Orthorhombic KAlSTe from first principles

This crystal was built from KScSTe (Pmm2; itself a randomly generated crystal) by replacing Sc by Al.

Method
Structure relaxed by r2SCAN in the program VASP. Also run on that structure: PBE (GPAW). Relaxed separately: PBEsol (VASP) and the machine-learned potential PET-OMAD-S.

Computing times, on virtual CPUs of a shared server
Method | k-points | One run
r2SCAN (VASP) | 9×8×5 | not given
r2SCAN (GPAW) | 9×8×5 | 3.5 min on 2 CPUs
PBEsol (VASP) | 9×8×5 | not given
PBE (GPAW) | 9×8×5 | 2.5 min on 2 CPUs
SCAN (VASP) | 9×8×5 | not given
PET-OMAD-S | n/a | under 1 s on 1 CPU
One run is the wall time to compute the 4-atom cell from scratch, at fixed geometry with those k-points, plus any analysis of its bands, orbitals and charges, which differs between methods.

A machine-learned potential finds that this structure, once disturbed, distorts and gains at least 69 meV per atom. The density of states is a broadened average over interpolated bands, and can be 20% or more from the value at the Fermi level itself. Spin-orbit coupling is left out of the properties listed below, though the crystal holds Te. The formation energy's elemental references include the S8 molecule.

Structure
Orthorhombic, Pmm2 (No. 25), with a = 3.896 Å, b = 4.246 Å, c = 7.777 Å
S 1c (1/2, 0, 0.822)
K 1d (1/2, 1/2, 0.538)
Al 1a (0, 0, 0.986)
Te 1b (0, 1/2, 0.183)

Properties
Method | Band gap (eV) | Formation energy (eV/atom) | Volume per atom (Å³) | Density of states at E_F (states/eV per atom)
r2SCAN | 0.33 | −1.020 | 32.17 | n/a
PBEsol | 0.00 | −0.829 | 31.65 | 0.04
PET-OMAD-S | n/a | −0.845 | 31.48 | n/a
PBE | 0.00 | n/a | n/a | 0.04

In r2SCAN the gap is indirect; the valence edge is mainly Te p; the conduction edge is mainly Al s and S s.

Stability
At 0 K, PET-OMAD-S finds almost no stiffness against one strain.